Relaxed structures from a DFT study of SiCl4 adsorbed on a free monolayer of h-BN

They can include metastable forms and reference structures, such as a clean host or a free molecule. Learned potentials proposed many of the starting structures, and made any amorphous part.

A slab (B25Cl4N25Si), relaxed in r2SCAN+rVV10 with the first atom held:
55
Lattice="12.5026 0 0 -6.2513 10.8276 0 0 0 21" pbc="T T F"
B 0 1.444 5.028
N 1.25 0.722 5.035
N 3.751 0.722 5.023
N 6.252 0.722 4.994
N 8.752 0.722 4.993
N 11.252 0.722 5.023
B 2.501 1.444 5.029
B 5.001 1.444 5.005
B 7.502 1.444 4.99
B 10.002 1.444 5.005
N 0 2.888 5.026
N 2.501 2.888 5.026
N 5.001 2.888 5
N 7.502 2.888 4.996
N 10.003 2.888 4.998
B -1.25 3.61 5.016
B 1.25 3.609 5.027
B 3.751 3.609 5.016
B 6.252 3.609 5.006
B 8.752 3.609 5.006
N -1.25 5.053 5.025
N 1.25 5.053 5.027
N 3.751 5.053 5.025
N 6.252 5.053 5.024
N 8.752 5.053 5.024
B -2.501 5.775 5.028
B 0 5.775 5.026
B 2.501 5.775 5.026
B 5.001 5.775 5.028
B 7.502 5.775 5.03
N -2.5 7.219 5.034
N 0 7.219 5.023
N 2.501 7.219 5.023
N 5.001 7.219 5.034
N 7.502 7.219 5.039
B -3.751 7.941 5.038
B -1.25 7.941 5.026
B 1.25 7.941 5.012
B 3.751 7.941 5.026
B 6.252 7.941 5.039
N -3.75 9.384 5.039
N -1.25 9.384 5.021
N 1.25 9.384 4.993
N 3.751 9.384 5.021
N 6.251 9.384 5.039
B -5.001 10.106 5.039
B -2.5 10.106 5.029
B 0 10.106 5.002
B 2.5 10.106 5.002
B 5.001 10.106 5.029
Cl 9.19 2.325 8.358
Cl 5.888 2.379 8.352
Cl 1.241 10.319 8.351
Si 7.522 1.397 9.028
Cl 7.517 1.395 11.049

A slab (B25Cl4N25Si), relaxed in r2SCAN+rVV10 with the first atom held:
55
Lattice="12.5026 0 0 -6.2513 10.8276 0 0 0 21" pbc="T T F"
B 0 1.444 5.028
N 1.25 0.722 5.036
N 3.751 0.722 5.048
N 6.252 0.722 5.047
N 8.752 0.722 5.032
N 11.252 0.723 5.009
B 2.501 1.444 5.045
B 5.001 1.444 5.049
B 7.502 1.444 5.042
B 10.002 1.444 5.024
N 0 2.888 5.038
N 2.501 2.888 5.045
N 5.001 2.888 5.047
N 7.502 2.888 5.041
N 10.002 2.888 5.035
B -1.25 3.61 5.035
B 1.251 3.61 5.039
B 3.751 3.61 5.042
B 6.252 3.61 5.04
B 8.752 3.61 5.036
N -1.25 5.053 5.034
N 1.251 5.053 5.033
N 3.751 5.054 5.029
N 6.251 5.054 5.027
N 8.752 5.053 5.03
B -2.5 5.775 5.03
B 0 5.775 5.032
B 2.501 5.776 5.02
B 5.001 5.776 5.018
B 7.502 5.776 5.016
N -2.5 7.219 5.029
N 0 7.219 5.03
N 2.5 7.219 5
N 5.001 7.219 4.997
N 7.502 7.219 4.997
B -3.751 7.941 5.017
B -1.25 7.941 5.034
B 1.251 7.941 5.019
B 3.751 7.941 4.997
B 6.252 7.941 4.996
N -3.751 9.384 5.029
N -1.25 9.384 5.041
N 1.251 9.384 5.029
N 3.751 9.384 5
N 6.251 9.384 5
B -5.001 10.106 5.023
B -2.501 10.106 5.041
B 0 10.106 5.041
B 2.501 10.106 5.021
B 5.001 10.107 5.002
Cl 3.387 7.665 8.366
Cl 6.691 7.698 8.364
Cl 5.01 10.542 8.378
Si 5.03 8.631 9.043
Cl 5.031 8.622 11.064

A slab (B25Cl4N25Si), relaxed in r2SCAN+rVV10 with the first atom held:
55
Lattice="12.5026 0 0 -6.2513 10.8276 0 0 0 21" pbc="T T F"
B 0 1.444 5.028
N 1.25 0.722 5.014
N 3.75 0.723 5.012
N 6.251 0.723 4.996
N 8.751 0.722 5.03
N 11.252 0.722 5.039
B 2.5 1.445 5.009
B 5.001 1.445 5.001
B 7.501 1.444 5.015
B 10.002 1.444 5.036
N 0 2.888 5.031
N 2.5 2.888 5.004
N 5.001 2.888 4.999
N 7.501 2.888 5.019
N 10.002 2.888 5.035
B -1.251 3.61 5.034
B 1.25 3.609 5.022
B 3.75 3.609 5.008
B 6.251 3.609 5.014
B 8.751 3.61 5.029
N -1.251 5.053 5.031
N 1.25 5.053 5.029
N 3.75 5.053 5.026
N 6.251 5.053 5.024
N 8.751 5.053 5.028
B -2.501 5.775 5.027
B -0.001 5.775 5.029
B 2.5 5.775 5.03
B 5.001 5.775 5.029
B 7.501 5.775 5.027
N -2.501 7.219 5.018
N 0 7.219 5.025
N 2.5 7.219 5.036
N 5.001 7.219 5.037
N 7.501 7.219 5.026
B -3.751 7.941 5.015
B -1.251 7.941 5.014
B 1.25 7.941 5.029
B 3.75 7.941 5.038
B 6.251 7.941 5.033
N -3.751 9.384 5.001
N -1.251 9.384 4.999
N 1.249 9.385 5.026
N 3.75 9.385 5.041
N 6.251 9.385 5.035
B -5.001 10.107 5.016
B -2.501 10.106 5.003
B -0.001 10.107 5.006
B 2.5 10.107 5.033
B 5.001 10.107 5.039
Cl 3.682 2.618 8.381
Cl -4.081 10.506 8.398
Cl -0.778 10.666 8.381
Si 3.779 0.714 9.056
Cl 3.792 0.724 11.077

A slab (B25Cl4N25Si), relaxed in r2SCAN+rVV10 with the first atom held:
55
Lattice="12.5026 0 0 -6.2513 10.8276 0 0 0 21" pbc="T T F"
B 0 1.444 5.028
N 1.25 0.722 5.028
N 3.751 0.722 5.028
N 6.251 0.722 5.023
N 8.752 0.722 5.023
N 11.252 0.722 5.028
B 2.501 1.444 5.028
B 5.001 1.444 5.025
B 7.502 1.444 5.012
B 10.002 1.444 5.024
N 0 2.888 5.028
N 2.501 2.888 5.026
N 5.002 2.888 5.019
N 7.502 2.887 4.993
N 10.002 2.888 5.021
B -1.25 3.61 5.026
B 1.25 3.609 5.026
B 3.751 3.61 5.016
B 6.252 3.609 5.009
B 8.752 3.61 5.008
N -1.25 5.053 5.026
N 1.25 5.053 5.025
N 3.751 5.053 5.002
N 6.252 5.053 5.015
N 8.752 5.053 5.01
B -2.501 5.775 5.019
B 0 5.775 5.028
B 2.501 5.775 5.017
B 5.001 5.775 5.012
B 7.502 5.776 5.003
N -2.5 7.219 5.019
N 0 7.219 5.029
N 2.501 7.219 5.028
N 5.002 7.218 5.018
N 7.502 7.219 4.986
B -3.751 7.94 5.006
B -1.25 7.941 5.027
B 1.251 7.94 5.03
B 3.751 7.94 5.027
B 6.252 7.94 5.009
N -3.751 9.384 5.02
N -1.25 9.384 5.028
N 1.25 9.384 5.03
N 3.751 9.384 5.03
N 6.252 9.384 5.022
B -5.001 10.106 5.022
B -2.5 10.106 5.026
B 0 10.106 5.028
B 2.501 10.106 5.029
B 5.001 10.106 5.028
Cl 7.455 3.542 8.388
Cl 4.507 5.035 8.396
Cl 7.274 6.839 8.405
Si 6.412 5.135 9.07
Cl 6.414 5.126 11.091
